Relaxed point defects in NaAg3TiTe4 (P-43m)

Each is one defect in a periodic cell, named by the atoms that it adds and removes. Nearby atoms may have rearranged, and its site needn't be the most stable one. Unless it was free, the lattice is the bulk crystal's, which may come from another functional.

Te in place of one Na atom (Ag18Na5Te25Ti6, charge -3), loosely relaxed in r2SCAN+rVV10:
54
Lattice="-6.5317 -6.5317 6.5317 -6.5317 6.5317 6.5317 -6.5317 0 -13.0635" pbc="T T T"
Ag -9.697 -0.021 -9.676
Te -8.181 1.715 -8.163
Ag -10.013 -3.414 -6.538
Na -12.983 -0.013 -6.486
Ag -9.748 3.258 -6.504
Na -6.517 -0.184 -6.421
Te -11.566 -4.933 -4.879
Te -8.544 -1.764 -4.889
Te -14.795 -1.692 -4.795
Te -11.376 1.811 -4.775
Te -14.547 4.722 -4.386
Ag -13.135 -3.321 -3.325
Ti -10.03 -3.33 -3.35
Ag -6.894 -3.223 -3.288
Ag -9.933 -0.006 -3.279
Ag -6.531 3.226 -3.31
Ti -9.756 3.259 -3.266
Ti -16.244 -3.283 -3.226
Ag -16.29 0.001 -3.194
Ag -3.18 0.138 -3.159
Ti -16.211 3.204 -3.12
Ag -12.993 3.051 -2.87
Te -8.503 -4.833 -1.794
Te -11.509 -1.73 -1.784
Te -5.145 -1.75 -1.787
Te -8.248 1.64 -1.823
Te -17.765 -1.786 -1.721
Te -11.216 4.759 -1.659
Te -14.809 1.557 -1.477
Ag -9.968 -3.245 -0.054
Ag -9.576 3.246 -0.038
Na -6.443 0.101 0.051
Na -12.632 0.093 0.414
Te -8.382 -1.627 1.528
Te -8.019 4.857 1.589
Te -11.335 -4.855 1.72
Te -14.775 -1.717 1.72
Te -4.58 1.659 1.691
Te -11.188 2.142 1.941
Ag -6.459 -3.052 2.926
Ag -16.468 -0.042 3.139
Ag -9.887 0.029 3.146
Ti -9.814 -3.17 3.167
Ag -6.364 3.161 3.178
Ti -9.339 3.715 3.69
Te -8.122 -4.377 4.693
Te -11.398 -1.676 4.726
Te -8.112 1.531 4.718
Te -4.824 -1.757 4.77
Te -8.158 5.361 5.365
Na -13.004 0.25 6.432
Ag -9.819 -3.129 6.483
Ag -9.59 3.322 6.648
Te -11.179 1.749 8.252

Te in place of one Na atom (Ag18Na5Te25Ti6, charge +2, atomic moments summing to 0.7 μB), relaxed in r2SCAN+rVV10:
54
Lattice="-6.5317 -6.5317 6.5317 -6.5317 6.5317 6.5317 -6.5317 0 -13.0635" pbc="T T T"
Te -8.285 1.806 -8.166
Ag -9.767 -3.159 -6.629
Na -12.964 -0.025 -6.606
Na -6.5 -0.044 -6.566
Ag -9.806 3.371 -6.463
Te -11.14 -4.931 -5.014
Te -8.278 -1.728 -4.805
Te -14.808 -1.574 -4.772
Te -11.31 1.742 -4.817
Ag -13.039 -3.432 -3.478
Ti -9.771 -3.319 -3.336
Ti -16.305 -3.209 -3.264
Ag -9.888 -0.053 -3.274
Ag -3.238 -0.037 -3.274
Ag -6.505 3.147 -3.171
Ti -9.743 3.209 -3.248
Ag -12.992 3.271 -3.247
Te -11.424 -1.892 -1.854
Te -8.277 -4.802 -1.763
Te -4.825 -1.765 -1.81
Te -14.769 1.774 -1.76
Te -17.863 -1.7 -1.687
Te -8.291 1.609 -1.725
Te -11.252 4.743 -1.7
Ag -9.864 -3.311 -0.04
Na -13.046 -0.042 -0.047
Na -6.462 -0.045 0.014
Ag -9.777 3.157 0.024
Te -8.334 -1.736 1.675
Te -8.264 4.753 1.715
Te -11.313 -4.843 1.752
Te -14.699 -1.779 1.81
Te -11.317 1.643 1.768
Te -4.895 1.836 1.769
Ag -6.469 -3.15 3.139
Ag -3.082 0.013 3.068
Ti -9.75 -3.321 3.22
Ag -13.075 3.218 3.2
Ti -9.794 3.217 3.242
Ag -16.303 -0.045 3.27
Ag -9.796 -0.061 3.35
Ag -6.572 3.345 3.372
Te -8.04 -4.889 4.604
Te -4.658 -1.618 4.602
Te -8.266 1.718 4.819
Te -11.226 -1.898 4.878
Ag -9.598 -3.393 6.505
Na -13.051 -0.05 6.465
Ag -9.845 3.276 6.468
Te -7.844 -5.217 7.802
Te -8.083 4.646 8.072
Te -11.318 1.742 8.217
Ti -9.719 3.246 9.693
Ag -9.867 0.05 9.867

Te in place of one Na atom (Ag18Na5Te25Ti6, charge -2, atomic moments summing to 0.7 μB), relaxed in r2SCAN+rVV10:
54
Lattice="-6.5317 -6.5317 6.5317 -6.5317 6.5317 6.5317 -6.5317 0 -13.0635" pbc="T T T"
Ag -9.677 -0.05 -9.758
Te -8.219 1.687 -8.168
Ag -10.06 -3.412 -6.558
Ag -9.724 3.282 -6.481
Na -6.545 -0.152 -6.397
Na -12.904 -0.054 -6.431
Te -11.576 -4.946 -4.87
Te -8.606 -1.74 -4.906
Te -14.774 -1.73 -4.807
Te -11.339 1.829 -4.734
Te -14.561 4.681 -4.509
Ag -13.143 -3.352 -3.295
Ti -10.063 -3.326 -3.347
Ag -6.982 -3.174 -3.284
Ag -3.231 0.062 -3.257
Ti -16.245 -3.275 -3.214
Ag -16.279 -0.023 -3.242
Ag -9.912 0.019 -3.204
Ti -16.236 3.199 -3.173
Ag -6.514 3.25 -3.223
Ti -9.737 3.273 -3.208
Ag -12.998 3.098 -2.892
Te -5.115 -1.808 -1.873
Te -8.528 -4.818 -1.779
Te -11.532 -1.725 -1.767
Te -17.751 -1.751 -1.697
Te -8.238 1.67 -1.726
Te -11.225 4.757 -1.6
Te -14.839 1.591 -1.525
Ag -9.963 -3.207 -0.041
Na -6.345 0.047 0.015
Ag -9.587 3.27 0.095
Na -12.733 0.184 0.317
Te -8.367 -1.593 1.535
Te -7.968 4.889 1.639
Te -11.34 -4.814 1.741
Te -4.595 1.688 1.697
Te -14.751 -1.709 1.777
Te -11.211 2.103 2
Ag -6.476 -3.068 2.903
Ti -9.77 -3.164 3.167
Ag -16.487 -0.053 3.173
Ag -9.782 0.094 3.226
Ag -6.328 3.206 3.221
Ti -9.351 3.59 3.542
Te -8.084 -4.503 4.631
Te -4.83 -1.752 4.711
Te -11.295 -1.682 4.764
Te -8.042 1.615 4.797
Te -8.3 5.421 5.403
Na -12.996 0.233 6.336
Ag -9.729 -3.227 6.452
Ag -9.695 3.273 6.553
Te -11.208 1.724 8.222

Te in place of one Ag atom (Ag17Na6Te25Ti6, charge +1), loosely relaxed in r2SCAN+rVV10:
54
Lattice="-6.5317 -6.5317 6.5317 -6.5317 6.5317 6.5317 -6.5317 0 -13.0635" pbc="T T T"
Te -9.394 1.234 -7.871
Na -6.634 0.198 -6.737
Na -13.009 -6.394 -6.48
Ag -9.773 -3.224 -6.52
Na -12.976 -0.009 -6.493
Ag -10.047 3.531 -6.342
Te -8.14 -1.683 -4.847
Te -14.669 4.712 -4.813
Te -11.319 -4.636 -4.675
Te -11.375 1.797 -4.645
Ag -6.508 3.173 -3.387
Ti -16.266 -3.196 -3.272
Ti -9.601 -3.22 -3.289
Ag -9.716 0.024 -3.307
Ag -3.204 0.015 -3.306
Ti -16.268 3.213 -3.291
Ti -9.746 3.328 -3.205
Ag -13.041 3.323 -3.034
Te -13.749 -3.942 -2.34
Te -11.299 -1.78 -1.881
Te -8.112 -4.754 -1.746
Te -4.682 -1.725 -1.74
Te -14.808 1.686 -1.679
Te -8.22 1.755 -1.733
Te -11.223 4.895 -1.662
Ag -9.781 -3.26 -0.091
Na -12.922 -0.043 -0.009
Na -6.451 -0.01 -0.03
Ag -9.702 3.314 0.014
Te -11.267 -4.844 1.63
Te -4.774 1.84 1.642
Te -8.258 -1.736 1.653
Te -11.261 1.778 1.698
Te -14.775 -1.686 1.751
Te -8.168 4.797 1.755
Ag -3.516 -0.257 2.846
Ti -9.784 -3.269 3.18
Ag -6.564 -3.301 3.169
Ag -9.769 0.003 3.2
Ag -12.954 3.331 3.234
Ag -16.276 0.101 3.267
Ag -6.482 3.225 3.298
Ti -9.708 3.26 3.253
Te -11.36 -1.745 4.641
Te -4.825 -1.819 4.734
Te -8.266 -4.758 4.773
Te -8.212 1.67 4.773
Ag -9.814 -3.162 6.43
Na -12.964 -0.066 6.516
Ag -9.708 3.234 6.491
Te -8.325 -1.64 8.171
Te -11.289 1.761 8.218
Ag -9.8 0.029 9.751
Te -11.363 -1.638 11.277

Te in place of one Ag atom (Ag17Na6Te25Ti6, charge +2, atomic moments summing to 0.6 μB), relaxed in r2SCAN+rVV10:
54
Lattice="-6.5317 -6.5317 6.5317 -6.5317 6.5317 6.5317 -6.5317 0 -13.0635" pbc="T T T"
Te -8.285 -1.744 -11.268
Ti -9.8 -3.271 -9.733
Te -8.458 1.858 -8.395
Te -11.266 -1.742 -8.125
Na -6.545 0.19 -6.768
Ag -9.977 3.243 -6.559
Ag -9.585 -3.234 -6.505
Na -13.099 -6.409 -6.352
Na -13.144 -0.07 -6.44
Te -7.977 -1.707 -4.844
Te -11.078 -4.723 -4.685
Te -11.304 1.631 -4.749
Te -12.87 -2.583 -3.765
Ag -9.533 0.02 -3.333
Ag -3.271 -0.005 -3.26
Ag -13.065 3.208 -3.268
Ti -9.808 3.263 -3.296
Ti -9.394 -3.225 -3.249
Te -8.169 1.851 -1.791
Te -4.73 -1.754 -1.698
Te -10.916 -1.728 -1.672
Te -14.789 1.643 -1.742
Te -11.337 4.753 -1.724
Na -6.666 -0.124 -0.136
Na -12.981 -0.076 -0.018
Ag -9.764 3.248 -0.026
Ag -9.565 -3.439 0.072
Te -14.932 -1.701 1.611
Te -11.298 -4.837 1.68
Te -11.246 1.671 1.688
Te -8.31 4.792 1.732
Te -8.219 -1.77 1.814
Te -5.047 1.631 1.759
Ag -13.095 -3.214 3.029
Ag -12.867 3.238 3.236
Ti -3.611 3.275 3.234
Ti -9.816 -3.295 3.263
Ag -9.789 -0.039 3.288
Ag -3.369 -0.017 3.251
Ti -9.782 3.223 3.279
Ag -6.69 3.218 3.287
Ag -16.226 -0.059 3.422
Ag -6.548 -3.239 3.468
Te -11.429 -1.765 4.687
Te -14.547 1.686 4.785
Te -8.339 -4.818 4.867
Te -8.319 1.673 4.866
Te -5.057 4.78 4.855
Ag -10.136 -3.457 6.448
Ag -9.787 3.246 6.595
Na -12.912 -0.121 6.679
Te -8.841 -1.617 8.086
Te -11.408 1.832 8.341
Ag -10.056 0.046 9.956

Te in place of one Ti atom (Ag18Na6Te25Ti5, charge +2), relaxed in r2SCAN+rVV10:
54
Lattice="-6.5317 -6.5317 6.5317 -6.5317 6.5317 6.5317 -6.5317 0 -13.0635" pbc="T T T"
Te -8.255 1.663 -8.361
Ag -9.199 -2.818 -7.207
Ag -9.755 3.263 -6.632
Na -6.626 -0.186 -6.508
Na -12.565 -6.241 -6.221
Te -10.901 -3.302 -4.968
Te -11.224 1.643 -4.919
Te -8.517 -1.887 -4.674
Te -4.787 1.544 -4.681
Ag -12.986 3.31 -3.598
Ti -9.738 3.177 -3.366
Ag -3.129 -0.148 -3.256
Ag -6.464 3.188 -3.221
Ag -9.9 0 -3.128
Ag -13.691 -2.362 -2.318
Te -11.067 -4.054 -2.083
Te -14.602 1.665 -2.034
Te -4.856 -1.857 -1.901
Te -11.329 4.76 -1.888
Te -8.266 -4.651 -1.771
Te -8.252 1.695 -1.743
Te -11.393 -1.387 -1.218
Ag -9.892 3.2 -0.083
Na -6.518 -0.145 -0.017
Ag -9.851 -3.262 0.316
Na -14.557 1.243 1.141
Te -11.376 1.521 1.55
Te -14.628 -1.85 1.63
Te -4.84 1.699 1.694
Te -8.285 4.626 1.659
Te -8.187 -1.859 1.878
Ag -3.128 -0.039 2.992
Ag -12.993 3.162 3.038
Ti -9.837 3.089 3.142
Ag -9.897 -0.128 3.214
Ti -3.352 3.228 3.235
Ag -6.478 -3.553 3.251
Ag -6.572 3.172 3.276
Ti -9.734 -3.433 3.384
Ag -15.643 -0.466 3.753
Te -4.751 -1.742 4.477
Te -8.311 1.583 4.704
Te -4.89 4.759 4.798
Te -8.164 -5.001 4.881
Te -11.267 -1.868 4.87
Ag -9.817 3.193 6.348
Ag -9.707 -3.428 6.538
Na -13.152 -0.102 6.486
Na -6.485 -0.143 6.464
Te -8.209 4.777 7.931
Te -11.29 1.644 8.092
Te -8.307 -1.773 8.292
Ti -9.706 3.208 9.504
Ag -9.91 -0.046 9.79

Te in place of one Ti atom (Ag18Na6Te25Ti5, charge -2), relaxed in r2SCAN+rVV10:
54
Lattice="-6.5317 -6.5317 6.5317 -6.5317 6.5317 6.5317 -6.5317 0 -13.0635" pbc="T T T"
Te -8.382 1.625 -8.279
Te -11.311 4.71 -8.274
Na -6.215 0.271 -6.832
Ag -9.777 -3.259 -6.672
Ag -9.707 3.308 -6.505
Na -12.675 -0.39 -6.203
Te -7.88 -1.543 -5.057
Te -11.498 -5.137 -4.974
Te -11.235 1.78 -4.782
Te -14.695 4.652 -4.769
Te -10.59 -2.423 -3.995
Ag -3.163 -0.007 -3.272
Ti -16.281 3.128 -3.294
Ti -9.679 3.279 -3.266
Ag -13.097 -3.421 -3.162
Ag -6.458 -3.163 -3.198
Ag -16.311 -0.079 -3.25
Ag -9.62 0.082 -3.225
Ag -13.011 3.157 -3.155
Te -8.254 -4.733 -1.733
Te -4.591 -1.798 -1.689
Te -14.758 1.598 -1.695
Te -8.119 1.766 -1.706
Te -11.239 4.679 -1.672
Te -11.733 -1.393 -1.492
Ag -9.99 -3.156 -0.247
Na -6.548 -0.209 -0.109
Ag -9.718 3.17 0.076
Te -8.327 -1.802 1.639
Na -14.532 1.532 1.576
Te -11.234 -4.791 1.743
Te -14.715 -1.684 1.727
Te -4.836 1.639 1.651
Te -11.279 1.69 1.798
Te -8.168 4.722 1.773
Ag -6.538 -3.34 3.078
Ag -3.254 -0.092 3.119
Ag -12.993 -3.244 3.215
Ti -3.314 3.165 3.222
Ti -9.772 -3.258 3.267
Ag -9.715 -0.044 3.271
Ti -9.665 3.149 3.313
Ag -6.489 3.143 3.289
Ag -16.346 -0.013 3.367
Te -4.812 -1.816 4.619
Te -8.211 -4.751 4.783
Te -11.304 -1.724 4.805
Te -8.111 1.558 4.857
Na -6.727 6.337 6.335
Na -13.199 0.023 6.418
Ag -9.835 -3.307 6.509
Ag -9.657 3.109 6.541
Te -11.276 1.605 8.21
Te -8.303 -1.852 8.283

Te in place of one Ti atom (Ag18Na6Te25Ti5, charge -4), loosely relaxed in r2SCAN+rVV10:
54
Lattice="-6.5317 -6.5317 6.5317 -6.5317 6.5317 6.5317 -6.5317 0 -13.0635" pbc="T T T"
Te -8.366 1.728 -8.424
Na -6.188 0.352 -6.919
Ag -9.533 -3.079 -6.637
Ag -9.745 3.358 -6.623
Na -13.003 6.444 -6.56
Na -11.817 -1.374 -5.375
Te -11.195 -4.868 -5.164
Te -7.738 -1.537 -5.177
Te -11.319 1.752 -5.001
Te -14.726 4.736 -4.82
Ag -9.555 0.006 -3.758
Ag -13.263 -3.593 -3.726
Ti -9.743 3.214 -3.385
Ag -6.562 3.243 -3.356
Ti -16.258 3.213 -3.279
Ag -12.989 3.17 -3.305
Ag -6.436 -3.103 -3.241
Ag -3.154 -0.054 -3.181
Te -11.119 -2.195 -2.563
Te -14.707 1.645 -1.785
Te -8.231 1.652 -1.831
Te -11.238 4.704 -1.796
Te -8.075 -4.813 -1.705
Te -4.723 -1.67 -1.593
Na -8.179 -1.477 -1.506
Te -11.384 -0.754 -0.207
Ag -9.683 3.209 -0.027
Ag -9.693 -3.413 0.103
Na -14.434 1.54 1.489
Te -4.941 1.623 1.578
Te -14.774 -1.691 1.671
Te -11.236 -4.865 1.831
Te -8.078 -1.758 1.783
Te -8.198 4.769 1.757
Te -11.223 1.835 1.852
Ag -3.299 -0.012 3.063
Ti -3.361 3.213 3.073
Ag -9.676 -0.002 3.246
Ti -9.686 -3.258 3.253
Ag -16.354 0.094 3.297
Ag -6.543 3.119 3.251
Ag -6.473 -3.331 3.357
Ti -9.703 3.282 3.405
Te -11.331 -1.73 4.67
Te -4.719 -1.703 4.715
Te -4.82 4.753 4.669
Te -8.229 -4.8 4.881
Te -8.173 1.641 4.904
Ag -9.972 -3.329 6.453
Na -13.015 -0.047 6.504
Ag -9.748 3.2 6.542
Te -8.395 -1.745 8.069
Te -11.316 1.713 8.271
Ag -9.768 -0.024 9.764

Te in place of one Ti atom (Ag18Na6Te25Ti5, charge +1, atomic moments summing to 0.6 μB), relaxed in r2SCAN+rVV10:
54
Lattice="-6.5317 -6.5317 6.5317 -6.5317 6.5317 6.5317 -6.5317 0 -13.0635" pbc="T T T"
Te -8.334 1.709 -8.353
Ag -9.154 -2.761 -7.076
Na -6.542 -0.045 -6.609
Ag -9.832 3.27 -6.597
Na -13.009 -0.21 -6.542
Na -12.62 -6.23 -6.124
Te -11.102 -3.66 -4.977
Te -11.277 1.643 -4.885
Te -8.272 -1.657 -4.766
Ag -13.009 3.291 -3.501
Ti -9.746 3.171 -3.376
Ag -3.122 -0.132 -3.28
Ag -6.484 3.159 -3.288
Ag -9.908 -0.098 -3.193
Ag -13.557 -2.56 -2.666
Te -11.047 -4.143 -2.219
Te -14.649 1.662 -1.941
Te -8.171 -4.643 -1.832
Te -4.755 -1.854 -1.836
Te -8.262 1.649 -1.8
Te -11.292 4.743 -1.846
Te -11.423 -1.472 -1.319
Na -6.525 -0.145 -0.083
Ag -9.84 3.146 -0.082
Ag -9.747 -3.281 0.222
Na -14.597 1.374 1.274
Te -14.657 -1.84 1.608
Te -11.355 1.538 1.587
Te -4.879 1.695 1.691
Te -8.271 4.619 1.658
Te -11.262 -4.952 1.789
Te -8.171 -1.823 1.852
Ag -3.202 -0.035 3.045
Ag -12.917 3.322 2.986
Ag -9.879 -0.13 3.227
Ti -9.8 3.078 3.177
Ti -3.418 3.266 3.239
Ag -6.492 -3.5 3.269
Ti -9.721 -3.41 3.344
Ag -6.586 3.165 3.29
Ag -15.608 -0.48 3.779
Te -4.743 -1.773 4.582
Te -8.275 1.547 4.736
Te -11.304 -1.882 4.821
Te -4.959 4.769 4.838
Te -8.176 -4.981 4.873
Ag -9.741 3.169 6.406
Ag -9.756 -3.431 6.519
Na -13.147 -0.103 6.478
Te -8.215 4.783 8.033
Te -11.309 1.678 8.127
Te -8.472 -1.677 8.258
Ti -9.722 3.209 9.596
Ag -9.986 0.004 9.882

Te in place of one Ti atom (Ag18Na6Te25Ti5, charge -1, atomic moments summing to 0.6 μB), loosely relaxed in r2SCAN+rVV10:
54
Lattice="-6.5317 -6.5317 6.5317 -6.5317 6.5317 6.5317 -6.5317 0 -13.0635" pbc="T T T"
Te -8.407 1.634 -8.257
Ag -9.707 -3.291 -6.688
Na -6.354 0.182 -6.725
Ag -9.769 3.308 -6.507
Na -12.933 -0.119 -6.445
Te -11.362 -5.03 -4.851
Te -7.954 -1.676 -4.933
Te -11.231 1.727 -4.768
Te -14.687 4.673 -4.787
Te -10.802 -2.22 -4.127
Ag -16.33 -0.079 -3.252
Ag -3.192 -0.028 -3.271
Ti -16.26 3.152 -3.289
Ti -9.705 3.289 -3.263
Ag -9.549 0.131 -3.208
Ag -13.002 3.161 -3.191
Ag -13.195 -3.395 -3.148
Te -8.162 -4.848 -1.666
Te -4.63 -1.796 -1.693
Te -14.723 1.579 -1.728
Te -8.111 1.828 -1.685
Te -11.278 4.707 -1.688
Te -11.605 -1.515 -1.484
Ag -9.86 -3.274 -0.209
Na -6.537 -0.169 -0.108
Ag -9.765 3.203 0.063
Na -14.469 1.451 1.55
Te -8.285 -1.811 1.637
Te -11.244 -4.821 1.715
Te -14.735 -1.705 1.704
Te -4.816 1.643 1.654
Te -11.291 1.666 1.755
Te -8.205 4.731 1.756
Ag -6.51 -3.316 3.134
Ag -3.251 -0.1 3.136
Ag -12.986 -3.251 3.175
Ti -9.761 -3.283 3.233
Ag -9.721 -0.064 3.229
Ag -6.503 3.149 3.247
Ti -3.322 3.184 3.22
Ti -9.713 3.171 3.277
Ag -16.262 -0.048 3.426
Ag -12.974 3.253 3.398
Te -4.777 -1.808 4.69
Te -8.212 -4.787 4.761
Te -11.283 -1.754 4.768
Te -8.168 1.6 4.802
Te -4.817 4.716 4.775
Na -6.621 6.454 6.43
Ag -9.81 -3.326 6.492
Na -13.076 -0.063 6.495
Ag -9.666 3.145 6.534
Te -11.265 1.649 8.227
Te -8.299 -1.826 8.261

Te in place of one Ti atom (Ag18Na6Te25Ti5, charge -3, atomic moments summing to 0.7 μB), loosely relaxed in r2SCAN+rVV10:
54
Lattice="-6.5317 -6.5317 6.5317 -6.5317 6.5317 6.5317 -6.5317 0 -13.0635" pbc="T T T"
Te -8.428 1.7 -8.391
Na -6.326 0.244 -6.846
Ag -9.57 -3.106 -6.681
Ag -9.821 3.345 -6.614
Na -11.702 -1.449 -5.339
Te -11.217 -4.791 -5.053
Te -7.846 -1.59 -5.083
Te -11.344 1.716 -4.96
Te -14.707 4.736 -4.836
Ag -9.526 0.077 -3.68
Ag -13.272 -3.58 -3.602
Ti -9.777 3.222 -3.361
Ag -16.276 -0.041 -3.307
Ti -16.245 3.214 -3.296
Ag -13.011 3.165 -3.298
Ag -6.437 -3.126 -3.178
Ag -3.188 -0.041 -3.244
Te -11.175 -2.134 -2.364
Te -14.712 1.637 -1.77
Te -8.209 1.713 -1.803
Te -11.282 4.718 -1.793
Te -4.687 -1.668 -1.599
Na -8.05 -1.412 -1.5
Ag -9.747 -3.379 -0.054
Te -11.276 -0.79 0.009
Na -19.494 -0.028 -0.01
Ag -9.71 3.254 -0.038
Na -14.503 1.579 1.535
Te -4.902 1.653 1.53
Te -11.247 -4.857 1.749
Te -8.05 -1.81 1.722
Te -14.832 -1.697 1.67
Te -8.2 4.78 1.731
Te -11.274 1.893 1.82
Ag -3.312 -0.026 3.025
Ag -13.08 -3.276 3.127
Ag -9.665 -0.001 3.138
Ti -3.355 3.222 3.074
Ti -9.687 -3.286 3.198
Ag -6.53 3.122 3.195
Ag -6.452 -3.388 3.323
Ag -16.371 0.07 3.316
Ti -9.688 3.294 3.371
Te -11.293 -1.728 4.612
Te -4.839 4.765 4.648
Te -4.743 -1.712 4.682
Te -8.242 -4.822 4.83
Te -8.164 1.627 4.828
Te -14.6 1.669 4.843
Ag -9.904 -3.281 6.428
Na -12.96 -0.089 6.501
Ag -9.691 3.184 6.51
Te -8.327 -1.745 8.093
Te -11.266 1.703 8.232

Na in place of one Te atom (Ag18Na7Te23Ti6, charge +1), relaxed in r2SCAN+rVV10:
54
Lattice="-6.5317 -6.5317 6.5317 -6.5317 6.5317 6.5317 -6.5317 0 -13.0635" pbc="T T T"
Te -8.223 -1.663 -11.249
Ag -9.912 -0.12 -9.639
Te -8.314 1.692 -8.216
Te -11.105 -1.978 -7.917
Na -6.399 -0.036 -6.523
Ag -9.856 3.285 -6.517
Ag -9.704 -4.083 -5.85
Te -8.242 -1.769 -4.872
Te -11.367 1.758 -4.763
Na -12.702 -5.406 -4.539
Ti -9.768 3.349 -3.359
Ag -9.732 0.035 -3.315
Ag -3.225 0.091 -3.259
Ti -9.518 -3.22 -3.159
Ag -16.246 0.031 -3.225
Ti -16.244 3.247 -3.177
Ag -12.997 3.359 -3.152
Ag -13.413 -2.819 -2.793
Te -11.17 5.149 -2.022
Te -8.285 1.859 -1.767
Te -8.096 -4.82 -1.722
Te -11.185 -1.776 -1.728
Te -17.852 -1.681 -1.726
Te -4.724 -1.691 -1.715
Te -14.721 1.736 -1.644
Na -6.591 0.038 -0.077
Ag -9.84 3.507 -0.138
Na -12.92 -0.015 -0.003
Ag -9.624 -3.291 0.054
Te -14.796 -1.66 1.637
Te -11.249 1.842 1.645
Te -11.275 -4.721 1.748
Te -8.24 4.85 1.735
Te -8.144 -1.721 1.817
Te -4.817 1.645 1.799
Ag -16.271 0.53 2.716
Ag -13.059 -3.163 3.221
Ag -9.776 0.048 3.21
Ag -12.962 3.317 3.234
Ti -9.771 3.309 3.237
Ti -9.715 -3.242 3.303
Ti -3.312 3.241 3.279
Ag -6.502 3.269 3.25
Ag -6.412 -3.167 3.447
Te -11.275 -1.708 4.783
Te -8.276 1.786 4.813
Te -8.181 -4.766 4.885
Na -7.808 5.256 5.286
Na -6.478 -0.041 6.443
Ag -9.883 -3.351 6.548
Na -12.913 -0.01 6.609
Ag -9.799 3.284 6.63
Te -8.315 -1.766 8.233
Te -11.304 1.779 8.37

Na in place of one Te atom (Ag18Na7Te23Ti6, charge +3), relaxed in r2SCAN+rVV10:
54
Lattice="-6.5317 -6.5317 6.5317 -6.5317 6.5317 6.5317 -6.5317 0 -13.0635" pbc="T T T"
Na -6.271 0.354 -10.391
Te -8.264 1.72 -8.222
Ag -9.403 -2.885 -6.837
Ag -9.819 3.318 -6.525
Na -6.453 0.083 -6.41
Te -14.797 -1.67 -4.789
Te -11.306 1.739 -4.826
Te -8.207 -1.712 -4.729
Ag -13.044 3.311 -3.383
Ag -9.793 0.06 -3.27
Ag -3.22 0.097 -3.277
Ti -9.793 3.268 -3.287
Ti -9.502 -3.074 -2.966
Ag -13.328 -2.85 -2.858
Te -4.765 -1.696 -1.786
Te -14.729 1.764 -1.814
Te -17.837 -1.683 -1.72
Te -8.276 1.774 -1.726
Te -11.381 4.83 -1.744
Te -8.107 -4.767 -1.602
Te -11.232 -1.688 -1.639
Na -6.485 0.027 -0.024
Na -13.114 0.071 0.03
Ag -9.809 3.295 -0.013
Ag -9.714 -3.247 0.079
Te -14.76 -1.741 1.738
Te -11.295 1.729 1.703
Te -4.762 1.783 1.704
Te -8.274 4.818 1.729
Te -11.284 -4.714 1.782
Te -8.184 -1.701 1.756
Ti -3.251 -3.227 3.227
Ag -9.759 0.015 3.231
Ag -3.227 0.037 3.177
Ti -9.789 3.265 3.225
Ag -6.481 3.286 3.226
Ag -13.036 -3.232 3.326
Ti -9.714 -3.225 3.309
Ag -6.502 -3.246 3.297
Ag -12.983 3.23 3.253
Ag -15.942 -0.214 3.649
Te -11.264 -1.695 4.794
Te -4.765 -1.653 4.751
Te -8.239 1.769 4.756
Te -8.179 -4.754 4.865
Na -7.78 5.298 5.184
Ag -9.76 -3.231 6.527
Na -6.542 0.023 6.497
Ag -9.847 3.231 6.472
Na -12.901 -0.119 6.665
Te -8.259 4.822 8.154
Te -11.329 1.793 8.272
Ti -9.802 -3.231 9.787
Ag -9.825 0.054 9.79

Na in place of one Te atom (Ag18Na7Te23Ti6, charge -1), relaxed in r2SCAN+rVV10:
54
Lattice="-6.5317 -6.5317 6.5317 -6.5317 6.5317 6.5317 -6.5317 0 -13.0635" pbc="T T T"
Te -8.196 -1.626 -11.373
Ag -9.794 0.052 -9.77
Te -8.109 1.791 -8.375
Te -11.145 -1.762 -8.155
Ag -9.817 3.139 -6.586
Na -6.596 -0.074 -6.434
Ag -9.482 -4.437 -5.634
Te -8.524 -1.833 -4.884
Te -14.61 -1.794 -4.707
Te -11.344 1.728 -4.725
Na -12.362 -5.817 -4.631
Ag -12.672 -3.253 -3.262
Ag -6.641 -3.205 -3.32
Ag -16.193 0.026 -3.28
Ti -9.767 3.298 -3.286
Ti -16.316 -3.21 -3.234
Ag -9.741 0.02 -3.189
Ag -3.265 0.117 -3.231
Ag -13.014 3.386 -3.212
Ti -9.881 -3.283 -3.077
Te -11.215 5.1 -1.942
Te -4.829 -1.691 -1.773
Te -17.811 -1.629 -1.669
Te -8.275 1.833 -1.669
Te -14.86 1.908 -1.687
Te -8.182 -4.775 -1.592
Te -11.244 -1.548 -1.473
Ag -9.903 3.446 -0.076
Na -6.54 0.041 0.005
Na -13.23 0.096 -0.004
Ag -9.667 -3.17 0.084
Te -14.777 -1.817 1.664
Te -11.371 1.835 1.682
Te -4.78 1.793 1.721
Te -8.293 4.858 1.744
Te -11.285 -4.708 1.75
Te -8.184 -1.665 1.853
Ag -16.136 0.3 2.91
Ti -3.239 -3.171 3.226
Ag -9.839 0.091 3.23
Ti -9.846 3.314 3.226
Ag -13.035 -3.228 3.311
Ti -9.735 -3.222 3.317
Ag -6.463 3.343 3.253
Ag -6.427 -3.181 3.369
Te -11.275 -1.686 4.823
Te -8.274 1.825 4.774
Te -8.178 -4.738 4.883
Na -7.797 5.282 5.2
Na -6.497 -0.011 6.489
Ag -9.721 -3.171 6.59
Na -12.997 0.005 6.577
Ag -9.834 3.323 6.551
Te -11.298 1.769 8.291
